Relaxed crystal structures

MgAl2GeO6 (P-1), relaxed in r2SCAN:
{"group": "P-1", "cell": {"a": 10.437, "b": 5.246, "c": 5.227, "alpha": 55.3, "beta": 55.59, "gamma": 55.3}, "sites": [["Ge", "2i", 0.0815, 0.1407, 0.1565], ["Mg", "2i", 0.1829, 0.3526, 0.3626], ["Al", "2i", 0.5702, 0.1591, 0.1438], ["Al", "2i", 0.6712, 0.3637, 0.3466], ["O", "2i", 0.2821, 0.9258, 0.2548], ["O", "2i", 0.121, 0.5582, 0.9338], ["O", "2i", 0.9774, 0.2274, 0.5558], ["O", "2i", 0.7766, 0.9645, 0.2187], ["O", "2i", 0.614, 0.5551, 0.9695], ["O", "2i", 0.4721, 0.2417, 0.5624]]}
